Relaxed point defects in YZrO3 (C2)

Each is one defect in a periodic cell, named by the atoms that it adds and removes. Nearby atoms may have rearranged, and its site needn't be the most stable one. Unless it was free, the lattice is the bulk crystal's, which may come from another functional.

N in place of one O atom (NO95Y32Zr32, charge -1), relaxed in r2SCAN:
160
Lattice="-7.2802 10.2915 7.337 7.2802 10.2915 -7.337 -7.3758 10.2915 -7.332" pbc="T T T"
O -0.01 19.003 -13.081
Y -0.072 20.402 -11.283
Zr -3.726 20.278 -10.953
Zr -3.737 25.357 -10.995
Y -0.083 15.252 -10.717
O -2.152 16.369 -10.743
O -1.842 19.01 -10.703
N -3.479 21.475 -9.356
Zr -1.864 22.771 -9.39
O -0.1 16.878 -9.091
Y 2.024 17.633 -9.107
Zr -2.162 17.661 -9.095
Y -5.304 22.79 -9.104
O 3.415 13.793 -8.901
O -3.427 13.907 -8.943
O -0.131 13.855 -8.926
O -3.895 18.883 -8.896
O -3.433 24.261 -8.941
O 5.159 11.078 -7.418
Zr -4.013 15.255 -7.353
O -2.17 16.222 -7.416
O -1.695 19.065 -7.399
Zr -3.407 20.454 -7.408
Y 7.275 10.292 -7.335
O -5.258 11.078 -7.256
O -1.931 11.59 -7.332
O 1.824 11.581 -7.343
O -5.725 13.909 -7.285
Y -7.377 15.418 -7.328
Y -0.049 15.434 -7.332
O 2.073 16.223 -7.258
O -5.502 16.732 -7.339
Y -7.376 20.588 -7.328
Y -0.048 20.571 -7.336
O -1.885 21.913 -7.313
O -5.722 24.215 -7.265
Zr -4.012 25.557 -7.346
O -5.504 27.035 -7.334
O -5.278 21.383 -7.222
O 3.813 8.613 -5.833
O -3.519 13.789 -5.765
O -3.513 24.094 -5.752
O -3.999 8.771 -5.722
O 0.026 13.856 -5.74
O 3.336 13.919 -5.716
O -7.302 19.004 -5.739
O -4.01 19.061 -5.717
O -7.315 11.747 -5.577
Zr -5.256 12.516 -5.578
Y 5.201 12.479 -5.557
O 0.01 16.892 -5.582
Y -2.13 17.653 -5.58
O -7.328 22.036 -5.565
Zr -5.248 22.808 -5.582
O 0.05 11.142 -5.316
O 3.369 11.168 -5.333
Y -1.802 12.498 -5.262
Zr 1.728 12.491 -5.253
O -7.269 16.292 -5.307
O -3.958 16.322 -5.33
Y -9.13 17.639 -5.257
Zr -5.597 17.662 -5.266
Y -1.803 22.791 -5.257
O -7.269 26.585 -5.309
Y -9.134 27.932 -5.261
Zr -5.606 27.948 -5.257
O 1.763 8.737 -3.978
O -5.55 13.897 -3.976
Y -0.012 15.259 -3.958
Y -7.344 20.403 -3.952
O -5.547 24.188 -3.963
O 2.055 6.083 -3.934
O -5.273 11.235 -3.925
O 2.055 16.384 -3.926
O -5.278 21.527 -3.926
O -1.816 8.628 -3.796
O -9.154 13.763 -3.795
O -1.811 18.917 -3.81
O -9.141 24.058 -3.797
Zr -3.691 9.931 -3.664
Zr -3.69 15.112 -3.673
Zr -3.693 20.219 -3.696
Zr -3.691 25.398 -3.665
O -5.561 8.624 -3.529
O 1.765 13.784 -3.539
O -5.574 18.921 -3.53
Y -0.026 10.115 -3.381
O -2.107 11.236 -3.41
O -1.828 13.896 -3.36
Y -7.375 15.247 -3.374
O -9.434 16.379 -3.403
O -9.162 19.042 -3.358
Y -0.04 20.401 -3.38
O -2.11 21.521 -3.408
Y 1.752 7.346 -2.081
Zr -1.773 7.363 -2.071
Y -5.586 12.504 -2.069
Y 1.751 17.646 -2.073
Zr -1.781 17.653 -2.079
Zr -9.105 22.796 -2.071
Y -5.573 22.784 -2.068
O -3.418 6.034 -2.011
O -0.112 6 -2.021
O -7.429 11.147 -2.023
O -3.42 16.321 -2.014
O -0.109 16.295 -2.026
O -7.441 21.44 -2.023
O -10.75 21.47 -2.008
O -0.07 11.738 -1.753
Zr -2.125 12.515 -1.754
O -7.392 16.893 -1.755
Y -5.258 17.634 -1.776
Y -12.588 22.777 -1.768
Zr -9.455 17.663 -1.748
Zr -2.131 22.806 -1.749
O -0.081 8.712 -1.589
O -3.378 8.768 -1.606
O -3.859 13.789 -1.568
O -7.376 13.881 -1.58
O -11.192 18.941 -1.567
O -0.088 19.004 -1.593
O -3.383 19.058 -1.623
O -2.126 11.081 -0.074
O -9.449 16.235 -0.068
O -1.655 3.615 -0.046
Zr -3.366 4.96 0.024
O -1.879 6.44 0.006
Zr -3.964 10.111 -0.014
O -5.447 11.591 0
O -1.653 13.908 -0.048
Zr -3.368 15.254 0.014
Y -7.328 15.44 0.002
Y -0.002 15.421 -0.001
O -1.878 16.729 -0.003
O -8.986 19.059 -0.044
O -5.69 19.054 0.041
Zr -10.697 20.401 0.02
Zr -3.965 20.395 -0.011
Y -7.33 20.565 0.001
O -5.674 8.765 0.051
O -5.205 16.227 0.08
O -3.468 8.646 1.572
O -7.245 13.862 1.601
O -3.955 13.91 1.608
Zr -5.205 7.37 1.755
Y -2.076 12.488 1.775
O -7.271 16.893 1.763
Y -9.398 17.639 1.78
Zr -5.205 17.674 1.756
O -7.215 11.149 2.032
O -3.914 11.177 2.016
O -11.239 16.334 2.024
Zr -5.558 12.507 2.077
O -5.503 8.751 3.362
Y -7.293 15.258 3.383
Zr -3.642 9.962 3.669
Zr -3.643 15.075 3.671
O -5.519 13.768 3.806
O -9.11 13.896 3.983
O -7.344 11.74 5.579

One Zr vacancy (O48Y16Zr15), relaxed in r2SCAN:
79
Lattice="0 10.2915 0 7.2802 0 -7.337 -14.6559 20.583 0.0051" pbc="T T T"
O 1.825 11.744 -7.301
O -5.262 21.466 -7.309
O 2.082 16.312 -7.221
O -5.756 24.173 -7.157
O 1.519 8.773 -7.082
O -2.193 16.059 -7.124
O -1.685 19.333 -7.118
Zr -3.949 25.446 -7.062
O -4.141 18.892 -6.303
O 3.389 3.648 -5.827
O 0.062 13.904 -5.767
O -7.202 19.022 -5.822
Y 5.262 2.214 -5.668
O 3.679 8.633 -5.686
O -3.535 13.797 -5.555
Y -2.182 17.736 -5.624
Zr -5.252 22.743 -5.567
Zr 2.025 7.373 -5.548
O 0.006 16.933 -5.523
Zr -5.565 17.755 -5.538
O -7.329 21.933 -5.473
O 0.047 11.169 -5.363
O 3.466 11.264 -5.307
Y -1.763 12.489 -5.286
Zr 1.709 12.485 -5.277
O -7.188 26.643 -5.342
Y -9.128 28.078 -5.245
O -4.1 16.351 -5.087
Zr 3.658 4.801 -4.078
O 1.625 8.768 -3.972
Y 0.02 15.292 -3.98
O -9.184 19.648 -3.866
Y -7.116 20.3 -3.861
O 2.128 6.143 -3.764
O -5.562 14.054 -3.844
O -5.203 21.614 -3.841
O -9.256 23.945 -3.784
O -1.949 8.629 -3.735
Zr 3.451 9.86 -3.699
O -5.31 18.726 -3.738
O -9.508 26.635 -3.653
O 1.846 3.515 -3.615
Zr -3.526 14.98 -3.573
Y -0.108 10.14 -3.423
O -2.111 11.283 -3.431
O -1.754 13.914 -3.388
Y -7.538 25.529 -3.45
Zr -3.731 9.995 -3.226
O -10.681 21.68 -2.252
O -7.631 21.651 -2.194
Zr -1.807 7.329 -2.102
O -0.123 6.026 -2.018
Y 1.687 7.494 -2.042
Y -5.631 12.567 -2.044
O -3.586 16.392 -2.05
O -7.02 16.673 -1.974
Zr -9.166 23.021 -1.856
O -0.059 11.78 -1.787
O -11.44 19.274 -1.784
Y -12.582 22.858 -1.802
Zr -2.1 12.481 -1.736
O -0.123 8.733 -1.609
O -3.789 13.825 -1.642
Y -5.31 17.867 -1.631
O -3.303 8.774 -1.45
O -7.497 13.939 -1.545
O -10.78 24.371 -1.425
Zr -10.666 20.395 -0.165
Zr -4.026 10.178 -0.051
O -2.082 11.103 -0.076
Y -7.363 15.571 -0.055
Y -7.305 20.633 -0.14
O -12.647 26.914 -0.143
O -1.631 3.636 -0.039
Zr -3.388 5.047 -0.031
O -1.895 6.471 -0.012
Y -14.619 20.624 -0.017
O -9.227 22.049 -0.036
Y -14.639 25.713 0

One Y vacancy (O48Y15Zr16, net moment 1 μB), relaxed in r2SCAN:
79
Lattice="0 10.2915 0 7.2802 0 -7.337 -14.6559 20.583 0.0051" pbc="T T T"
Zr 3.972 5.04 -7.284
O 1.875 11.639 -7.331
O 2.058 16.261 -7.286
Y -7.309 20.695 -7.251
O -5.502 27.087 -7.306
O 1.588 8.747 -7.216
O -5.114 21.49 -7.185
O -2.012 21.763 -7.19
O -5.723 24.314 -7.218
Zr -3.978 25.601 -7.213
Y -7.418 25.755 -7.165
O 3.266 13.904 -5.91
O -7.199 19.016 -5.902
O -3.899 19.176 -5.929
O 0.083 13.856 -5.751
Y 5.271 2.431 -5.727
O 3.76 8.667 -5.704
O -7.318 22.373 -5.691
Zr 2.08 7.332 -5.604
O 0.022 16.902 -5.56
O -3.5 13.772 -5.526
Y -2.115 17.667 -5.544
Zr -5.585 17.901 -5.459
Zr -5.422 22.985 -5.514
O 0.113 11.123 -5.344
Zr 1.774 12.443 -5.28
Y -1.662 12.549 -5.275
O 3.554 11.244 -5.246
O -3.978 16.368 -5.201
Y -9.028 28.062 -5.242
O -7.061 26.774 -5.101
Zr 3.687 4.814 -4.117
O -4.824 21.669 -4.086
O 2.077 6.099 -3.916
O 1.719 8.716 -3.949
O -5.728 14.006 -3.94
Y 0.073 15.265 -3.949
Zr 3.474 9.815 -3.76
O -1.861 8.591 -3.724
O 1.91 3.458 -3.61
Zr -3.419 14.974 -3.644
O -5.111 18.595 -3.619
O -9.394 23.803 -3.612
O -2.062 11.222 -3.538
Y -7.633 25.393 -3.483
O -9.482 26.665 -3.484
Y -0.03 10.114 -3.351
O -1.653 13.882 -3.415
O -9.428 19.009 -3.392
Zr -3.678 9.853 -3.306
Y -5.604 12.388 -2.168
O -10.65 21.478 -2.183
O -3.534 16.363 -2.074
O -0.097 5.956 -1.973
Zr -1.746 7.318 -2.035
Y 1.714 7.297 -2.048
O -7.538 21.533 -1.981
O -3.809 13.726 -1.864
O -7.351 16.8 -1.884
O 0.005 11.758 -1.775
Zr -2.086 12.461 -1.797
Zr -9.465 17.63 -1.819
Zr -9.091 22.847 -1.807
Y -12.492 22.853 -1.763
Y -5.318 17.746 -1.661
O -0.087 8.728 -1.571
O -7.459 13.889 -1.556
O -11.288 18.964 -1.623
O -3.303 8.742 -1.463
O -10.594 24.042 -1.056
O -1.647 3.643 -0.325
O -8.955 19.016 -0.189
Zr -10.717 20.292 -0.224
O -2.061 11.136 -0.06
Y -7.308 20.543 -0.079
O -1.859 6.579 -0.017
Zr -3.931 10.162 -0.049
Y -7.313 15.466 -0.021
O -9.415 16.255 -0.024

Sr in place of one Y atom (O48SrY15Zr16, charge +1), loosely relaxed in r2SCAN:
80
Lattice="0 10.2915 0 7.2802 0 -7.337 -7.3758 0 -7.332" pbc="T T T"
O 0.304 8.78 -13.089
O -0.053 1.518 -12.871
O 0.07 5.929 -12.731
Sr -1.776 7.468 -12.715
Zr 1.677 7.292 -12.614
O 1.431 3.551 -11.306
Y -0.011 10.131 -11.288
O 2.085 0.979 -11.09
O -2.056 3.458 -11.093
Zr 3.133 4.735 -11.041
Zr -3.32 9.9 -10.991
O 1.913 8.606 -10.879
Y -0.173 5.022 -10.727
O -2.192 6.093 -10.739
Zr -3.746 4.766 -10.49
O -1.633 8.785 -10.55
O 3.93 6.092 -9.693
O -3.659 0.923 -9.369
Zr -1.873 2.158 -9.417
O 3.636 3.281 -9.384
O -0.149 0.905 -9.338
Y 1.555 2.393 -9.331
Zr 5.445 7.442 -9.151
O -0.087 6.662 -9.07
Zr -2.135 7.32 -9.073
Y 2.037 7.342 -9.078
O -3.838 8.644 -9.034
Y -5.359 2.366 -8.946
O -0.351 3.569 -8.913
O -3.389 3.566 -8.738
O 3.918 8.715 -8.504
Zr 3.756 4.787 -7.775
O 4.963 0.964 -7.652
O 5.728 3.596 -7.58
O 1.964 1.201 -7.441
O -1.963 1.302 -7.356
Zr -4.048 5.024 -7.377
Y 0.105 5.154 -7.391
O -2.109 5.921 -7.399
O 5.268 6.282 -7.435
O -1.699 8.777 -7.364
Zr -3.459 10.139 -7.396
Y 7.15 0.025 -7.257
O -5.486 6.556 -7.316
Y -0.044 10.29 -7.35
O -5.306 0.813 -7.224
O 1.505 8.752 -7.162
O -5.736 3.594 -7.054
O 2.3 6.122 -7.033
Zr 3.462 9.966 -6.957
O 3.299 3.522 -6.273
O 0.145 3.572 -5.846
O -3.966 8.739 -5.846
Y -2.096 7.355 -5.678
Y 5.179 2.198 -5.579
Zr 1.777 2.297 -5.587
Zr -5.307 2.177 -5.533
O -3.609 3.448 -5.466
Zr 1.762 7.495 -5.498
O -0.084 6.462 -5.434
O 3.499 8.569 -5.352
O 0.129 0.89 -5.281
Y -1.765 2.273 -5.277
O -3.833 6.05 -5.298
O 3.273 0.943 -5.085
Zr -3.729 9.876 -4.083
O 2.301 6.116 -3.99
Y 0.364 4.808 -3.863
O 1.327 8.696 -3.872
O 2.072 3.203 -3.746
O -2.011 8.503 -3.739
O -2.263 0.936 -3.431
O -1.324 3.54 -3.433
Y -0.296 9.999 -3.398
O -0.256 6.164 -2.217
Y 1.744 7.355 -2.072
O 0.068 1.335 -1.887
Zr -1.816 2.335 -1.856
O -0.243 8.752 -1.473
Y 0.031 5.135 -0.126

Sr in place of one Y atom (O48SrY15Zr16, atomic moments summing to 0.6 μB), loosely relaxed in r2SCAN:
80
Lattice="0 10.2915 0 7.2802 0 -7.337 -7.3758 0 -7.332" pbc="T T T"
O 0.046 8.641 -13.157
O -0.084 1.51 -12.883
Zr 1.687 7.346 -12.695
O 0.027 6.002 -12.644
Y -1.842 7.374 -12.647
O 2.337 1.027 -11.377
O 1.485 3.567 -11.296
Sr 0.143 9.962 -11.135
O -2.076 3.242 -11.003
O 2.115 8.472 -11.027
O -2.153 6.056 -10.828
O -2.007 8.764 -10.77
Y -0.089 5.007 -10.708
Zr 3.594 9.922 -10.529
O -3.35 0.902 -9.55
Y 1.713 2.155 -9.394
O -0.311 1.028 -9.286
O 3.85 6.065 -9.333
Zr -1.857 2.359 -9.154
Zr -2.183 7.325 -9.157
Y -5.257 2.2 -9.101
Zr 5.173 2.187 -9.121
O -0.138 6.663 -9.116
Y 2.011 7.391 -9.093
O -3.975 8.666 -9.061
O 3.435 3.495 -9.035
O -0.21 3.654 -8.861
O 3.997 8.713 -8.777
O -3.398 3.46 -8.462
Zr -3.452 9.965 -7.567
O 5.628 3.599 -7.519
O -1.679 8.744 -7.546
O 5.2 0.8 -7.383
O -2.173 5.964 -7.388
O 5.416 6.505 -7.368
Zr 3.284 10.138 -7.419
Y -0.024 10.257 -7.377
O 1.844 1.389 -7.272
Zr -4.001 4.994 -7.258
Zr 3.921 5.006 -7.337
Y 7.235 5.133 -7.314
Y -0.057 5.214 -7.32
O 2.036 5.947 -7.289
O -5.526 6.42 -7.35
Y -7.347 10.286 -7.304
O -5.161 0.838 -7.193
O -2.064 1.19 -7.174
O -5.784 3.636 -7.228
O 1.546 8.72 -7.139
O -3.974 8.718 -6.077
O 3.27 3.61 -5.85
Y 5.236 2.336 -5.706
O 0.048 3.572 -5.741
O 3.738 8.66 -5.657
O -3.583 3.425 -5.561
Zr 2.048 7.334 -5.618
Y -2.144 7.391 -5.551
Zr -5.45 2.356 -5.535
O -0.016 6.615 -5.547
O 0.076 0.848 -5.325
Zr 1.754 2.157 -5.251
Y -1.716 2.285 -5.256
O -3.943 6.012 -5.298
O 3.529 0.946 -5.223
Zr 3.671 4.804 -4.044
Y 0.008 4.962 -3.958
O 1.684 8.705 -3.952
O 2.041 6.074 -3.925
Zr 3.441 9.793 -3.754
O -1.87 8.632 -3.734
O 1.864 3.445 -3.569
Zr -3.605 4.791 -3.639
O -2.083 0.964 -3.524
O -1.744 3.614 -3.363
Y -0.058 10.108 -3.369
Zr -1.75 7.324 -2.067
Y 1.721 7.28 -2.068
O -0.108 5.967 -2.023
O -0.03 1.435 -1.757
O -0.072 8.705 -1.58

Sr in place of one Y atom (O96SrY31Zr32, charge -1), relaxed in r2SCAN:
160
Lattice="-7.2802 10.2915 7.337 7.2802 10.2915 -7.337 -7.3758 10.2915 -7.332" pbc="T T T"
Y -0.096 20.58 -14.667
O -0.017 19.002 -13.074
Y -0.064 20.402 -11.284
Zr -3.733 20.248 -10.999
Y -0.088 15.259 -10.713
O -2.158 16.386 -10.743
O -1.87 19.04 -10.694
O -3.463 21.474 -9.352
Zr -1.819 22.8 -9.407
O -0.112 16.898 -9.09
Y 2.023 17.634 -9.113
Zr -2.174 17.664 -9.087
Y -5.304 22.778 -9.104
O 3.422 13.794 -8.91
O -3.445 13.916 -8.943
O -0.122 13.897 -8.928
O -3.906 18.938 -8.917
O -3.427 24.209 -8.946
O 5.161 11.08 -7.41
Zr -4.006 15.245 -7.351
O -2.169 16.225 -7.412
O -5.491 16.715 -7.351
O -1.692 19.057 -7.397
Y -0.056 10.283 -7.311
O -1.956 11.582 -7.292
O 1.841 11.593 -7.321
O -5.724 13.904 -7.278
Y -0.048 15.441 -7.335
O 2.074 16.227 -7.258
Zr -3.406 20.405 -7.316
Y -7.369 20.584 -7.307
Y -0.047 20.568 -7.332
O -5.246 21.367 -7.258
O -1.919 21.892 -7.338
O -5.715 24.21 -7.299
Zr -4.014 25.545 -7.346
O -5.502 27.021 -7.333
O -5.265 11.083 -7.24
O -7.264 18.891 -5.85
O 3.81 8.647 -5.76
O -3.517 13.787 -5.76
O -3.984 19.038 -5.781
O -3.52 24.084 -5.761
O -3.997 8.764 -5.7
O 0.032 13.862 -5.739
O 3.33 13.918 -5.721
O -7.294 22.147 -5.655
O -7.319 11.74 -5.569
Zr -5.254 12.514 -5.572
Y 5.209 12.487 -5.561
O 0.014 16.889 -5.575
Y -2.119 17.63 -5.565
Zr -5.276 22.812 -5.578
O 0.06 11.16 -5.297
O 3.373 11.181 -5.315
Zr 1.728 12.507 -5.256
O -7.273 16.249 -5.318
O -3.956 16.313 -5.319
Y -9.136 17.623 -5.27
Zr -5.605 17.639 -5.299
Y -1.807 22.787 -5.266
O -7.271 26.587 -5.312
Y -9.134 27.933 -5.261
Zr -5.604 27.941 -5.254
Y -1.806 12.498 -5.247
O 1.775 8.751 -3.979
O -5.549 13.884 -3.967
Y -0.01 15.256 -3.951
O -5.553 24.209 -3.972
O 2.056 6.09 -3.93
O -5.277 11.23 -3.915
O 2.058 16.377 -3.929
Sr -7.345 20.335 -3.899
O -5.179 21.577 -3.915
O -1.81 8.628 -3.803
O -9.141 13.76 -3.796
O -1.802 18.916 -3.808
O -9.144 24.075 -3.79
Zr -3.69 9.93 -3.664
Zr -3.69 15.1 -3.663
Zr 3.641 15.071 -3.669
Zr -3.673 20.213 -3.693
Zr -11.016 25.365 -3.658
Zr -3.69 25.396 -3.67
O -5.394 18.839 -3.571
Zr -11.031 20.273 -3.645
O -5.571 8.627 -3.527
O 1.762 13.769 -3.529
Y -0.036 10.115 -3.37
O -2.106 11.233 -3.395
Y -7.355 15.263 -3.374
O -9.421 16.349 -3.397
O -9.349 18.967 -3.376
Y -0.039 20.404 -3.38
O -2.088 21.533 -3.407
O -1.823 13.893 -3.348
Zr -1.773 7.363 -2.074
Y 1.754 7.352 -2.076
Y -5.573 12.497 -2.065
Y 1.749 17.64 -2.072
Zr -1.774 17.653 -2.073
Y -5.581 22.794 -2.061
O -3.421 6.032 -2.018
O -0.107 6.004 -2.028
O -7.434 11.15 -2.018
O -3.409 16.32 -2.008
O -0.109 16.292 -2.021
O -10.763 21.46 -1.977
Zr -9.109 22.801 -2.044
O -7.45 21.531 -1.912
O -7.395 16.92 -1.754
Y -5.243 17.625 -1.772
Y -12.592 22.778 -1.763
Zr -2.126 22.803 -1.755
O -0.06 11.738 -1.748
Zr -2.121 12.516 -1.739
Zr -9.49 17.654 -1.747
O -0.082 8.715 -1.601
O -3.38 8.767 -1.615
O -3.86 13.79 -1.562
O -7.409 13.861 -1.585
O -0.081 19.003 -1.592
O -3.351 19.052 -1.583
O -11.232 18.932 -1.494
O -2.12 11.077 -0.065
O -9.449 16.215 -0.063
O -1.656 3.612 -0.05
Zr -3.37 4.957 0.009
Y -0.001 5.115 -0.009
O -1.884 6.426 -0.006
O -5.684 8.763 0.044
Zr -3.961 10.106 -0.01
O -5.451 11.589 0
O -1.66 13.915 -0.047
Zr -3.362 15.256 0.02
Y -7.328 15.447 0.001
Y 0 15.413 0.001
O -1.875 16.734 0.007
O -8.982 19.054 -0.043
O -5.674 19.059 0.047
Zr -10.705 20.393 0.035
Zr -3.96 20.404 -0.015
O -5.205 16.225 0.082
O -3.473 8.627 1.529
O -7.246 13.86 1.593
O -3.945 13.911 1.617
Zr -5.206 7.376 1.755
Y -2.064 12.492 1.793
O -7.266 16.894 1.758
Y -9.401 17.632 1.781
Zr -5.203 17.665 1.754
O -7.219 11.154 2.028
O -3.915 11.167 2.009
O -11.24 16.322 2.013
Zr -5.55 12.505 2.077
O -5.509 8.748 3.359
Y -7.294 15.261 3.379
O -5.521 13.773 3.806
O -9.108 13.899 3.974
O -7.342 11.741 5.587

One interstitial Mg atom (MgO48Y16Zr16, charge +2), loosely relaxed in r2SCAN:
81
Lattice="0 10.2915 0 7.2802 0 -7.337 -7.3758 0 -7.332" pbc="T T T"
Y -0.157 10.259 -14.588
Y -0.092 5.05 -14.508
O 0.216 8.672 -13.08
Zr 1.508 2.384 -12.876
O 0.125 6.152 -12.603
Y -1.841 7.361 -12.601
O -0.37 1.099 -12.527
O 2.161 0.919 -11.312
O 1.556 3.546 -11.156
Y 0.44 9.777 -11.158
O -2.041 3.079 -10.963
O 2.186 8.395 -11.046
Mg -1.886 0.975 -10.941
Zr 3.358 4.587 -10.925
Y -0.261 4.799 -10.947
O -1.759 9.076 -10.802
O -2.326 6.142 -10.69
Zr 3.606 9.925 -10.539
O -3.411 0.935 -9.516
O -0.447 1 -9.494
O 3.971 6.05 -9.466
Y 1.631 2.109 -9.381
Zr 5.161 2.234 -9.219
O -0.073 6.798 -9.216
Zr -1.926 7.532 -9.222
O -3.927 8.615 -9.162
Y -5.317 2.205 -9.114
O 3.369 3.448 -9.138
Y 2.074 7.342 -9.08
O -3.603 3.841 -8.953
O -0.139 3.659 -8.919
Zr -1.915 2.634 -8.798
O 4.006 8.74 -8.729
O 5.597 3.727 -7.777
O -2.295 6.2 -7.648
O -1.663 8.856 -7.569
Zr -3.533 10.03 -7.609
O 5.174 0.929 -7.451
O -5.321 6.303 -7.379
Zr 3.325 10.145 -7.393
Y 0.018 10.274 -7.442
O 1.905 1.361 -7.256
O -5.662 3.579 -7.296
Zr 3.944 5.058 -7.284
Y -0.185 5.168 -7.345
O 2.001 5.926 -7.304
O 5.439 6.628 -7.318
O -5.308 0.818 -7.194
O -2.133 1.207 -7.193
Zr -3.785 4.712 -7.07
O 1.558 8.707 -7.065
O -3.959 8.738 -6.14
Y 5.402 2.592 -5.874
O 3.301 3.593 -5.892
O 0.241 3.549 -5.761
Y -2.089 7.533 -5.733
Zr 2.011 7.239 -5.592
O -3.777 3.346 -5.475
O -0.1 6.47 -5.458
O 3.667 8.601 -5.498
O 0.058 0.867 -5.378
Y -1.692 2.434 -5.365
Zr -5.421 7.232 -5.397
Zr 1.812 2.105 -5.28
O -3.598 5.986 -5.22
O 3.76 0.965 -5.038
Zr 3.726 4.658 -4.051
Y 0.184 4.83 -3.913
O 1.49 8.632 -3.919
O 2.159 6.049 -3.763
O -1.903 8.501 -3.715
Zr 3.213 9.711 -3.735
O -2.163 0.993 -3.622
O 1.892 3.383 -3.618
O -1.757 3.76 -3.507
Y -0.145 10.129 -3.429
O -0.181 5.998 -2.069
Y 1.616 7.314 -1.978
Zr -1.742 7.376 -1.901
O -0.085 1.449 -1.822
O -0.107 8.727 -1.528

One interstitial Mg atom (MgO48Y16Zr16), loosely relaxed in r2SCAN:
81
Lattice="0 10.2915 0 7.2802 0 -7.337 -7.3758 0 -7.332" pbc="T T T"
O 0.044 8.623 -13.078
O -0.085 1.217 -12.952
O 0.184 5.846 -12.636
Y -1.784 7.348 -12.63
Mg 1.792 4.581 -12.52
Zr 1.821 7.419 -12.548
O 0.925 3.231 -11.469
Y -0.085 10.053 -11.256
O 2.04 0.809 -11.222
O -2.048 3.467 -11.085
Zr 3.625 9.775 -10.916
O -2.217 6.122 -10.8
O 1.585 8.621 -10.806
O -1.874 8.757 -10.739
Y -0.308 4.911 -10.642
Y 1.69 2.249 -9.494
Zr -1.827 2.179 -9.375
O -3.483 0.881 -9.34
O -0.158 0.86 -9.35
O 3.957 5.974 -9.156
Y 2.092 7.273 -9.178
Y -5.304 2.201 -9.109
Zr 5.17 2.196 -9.094
O -0.094 6.612 -9.13
Zr -2.132 7.426 -9.11
O 3.485 3.466 -8.961
O -3.891 8.663 -8.988
O 3.959 8.773 -8.952
O -0.198 3.562 -8.87
O -3.426 3.532 -8.76
Zr -3.937 5.111 -7.616
O -2.112 5.963 -7.479
O 5.159 0.785 -7.433
O 1.82 1.332 -7.364
O 5.668 3.61 -7.367
O -5.535 6.494 -7.42
O -1.701 8.776 -7.423
Zr 3.303 10.137 -7.371
O -5.304 0.707 -7.326
O -1.922 1.312 -7.313
Zr 3.983 4.957 -7.312
Y -0.003 5.169 -7.336
O 5.488 6.447 -7.299
O 1.63 8.769 -7.319
Zr -3.391 10.122 -7.343
Y -0.033 10.284 -7.338
O 2.108 5.932 -7.244
O -5.648 3.698 -7.037
O 0.045 3.575 -5.765
O 3.342 3.597 -5.753
O 3.859 8.614 -5.802
O -3.995 8.752 -5.779
Zr -5.333 1.912 -5.57
Y 5.254 2.152 -5.557
O 0.035 6.639 -5.603
Zr 2.089 7.409 -5.633
O -3.937 5.824 -5.536
Y -2.13 7.335 -5.53
O 3.382 0.877 -5.36
O 0.04 0.896 -5.328
Zr 1.713 2.2 -5.293
Y -1.871 2.22 -5.227
O -3.834 3.315 -4.966
Y 0.077 4.978 -4.001
O 2.086 6.153 -3.961
O 1.799 8.807 -4.037
Zr 3.627 4.785 -3.939
O -1.629 8.702 -3.894
Zr 3.642 9.963 -3.674
O 1.833 3.502 -3.559
Zr -3.297 4.966 -3.592
O -2.123 0.941 -3.416
Y -0.004 10.157 -3.404
O -1.602 3.609 -3.299
Zr -1.8 7.405 -2.181
O -0.113 6.044 -2.11
Y 1.746 7.405 -2.115
O -0.041 1.453 -1.738
O -0.062 8.712 -1.66
Y -0.001 5.168 -0.114
Y -0.039 10.187 -0.04

One interstitial Mg atom (MgO48Y16Zr16, charge +1, atomic moments summing to 1.8 μB), loosely relaxed in r2SCAN:
81
Lattice="0 10.2915 0 7.2802 0 -7.337 -7.3758 0 -7.332" pbc="T T T"
Y -0.108 5.117 -14.563
O 0.25 8.684 -13.107
Zr 1.572 2.364 -12.859
O 0.146 6.115 -12.572
Y -1.855 7.396 -12.607
O -0.324 1.181 -12.544
O 2.2 0.959 -11.309
O 1.562 3.636 -11.146
Y 0.463 9.773 -11.118
Mg -1.855 0.942 -10.998
O -2.026 3.099 -10.983
O 2.204 8.356 -11.044
Zr 3.445 4.566 -10.921
Y -0.34 4.792 -10.869
O -1.723 9.1 -10.922
O -2.271 6.158 -10.721
Zr 3.617 9.921 -10.512
O -3.358 0.937 -9.585
O -0.428 1.001 -9.536
O 3.847 6.06 -9.463
Y 1.638 2.114 -9.366
O -3.725 8.416 -9.289
Zr 5.165 2.2 -9.19
O -0.012 6.408 -9.238
Zr -1.748 7.604 -9.25
Y -5.311 2.153 -9.119
O 3.384 3.435 -9.133
Y 1.936 7.46 -8.989
O -0.135 3.584 -8.891
O -3.606 3.801 -8.921
Zr -1.925 2.578 -8.799
O 3.969 8.734 -8.706
O 5.604 3.73 -7.768
Zr -3.63 9.96 -7.723
O -2.25 6.181 -7.621
O -1.675 8.833 -7.535
Y -0.005 10.247 -7.499
O 5.214 0.915 -7.447
O -5.352 6.338 -7.394
O 1.901 1.358 -7.251
Y -0.208 5.113 -7.315
Zr 3.918 5.079 -7.272
O 1.995 5.955 -7.264
O 5.408 6.615 -7.326
Zr 3.343 10.153 -7.345
Y -7.292 10.278 -7.301
O -2.135 1.179 -7.239
O -5.716 3.627 -7.238
Zr -3.772 4.726 -7.086
O 1.551 8.705 -7.064
O -5.169 0.977 -7.007
O -4.025 8.69 -6.217
Y 5.345 2.57 -5.891
O 3.3 3.608 -5.884
Y -2.104 7.532 -5.761
O 0.22 3.529 -5.706
Zr 2.008 7.247 -5.55
O -3.764 3.34 -5.47
Zr -5.447 7.283 -5.466
O 3.638 8.597 -5.499
O 0.038 0.848 -5.387
Y -1.691 2.387 -5.402
O -0.118 6.451 -5.434
Zr 1.795 2.081 -5.259
O -3.653 5.991 -5.21
O 3.766 0.959 -5.102
Zr 3.719 4.707 -4.053
Y 0.202 4.837 -3.879
O 1.44 8.632 -3.942
O 2.15 6.071 -3.732
O -1.955 8.503 -3.736
Zr 3.165 9.765 -3.671
O -2.156 1.005 -3.597
O 1.914 3.399 -3.602
O -1.814 3.801 -3.53
Y -0.107 10.149 -3.401
O -0.19 6.03 -2.054
Y 1.608 7.469 -1.951
Zr -1.798 7.379 -1.938
O -0.082 1.523 -1.818
O -0.295 8.731 -1.489
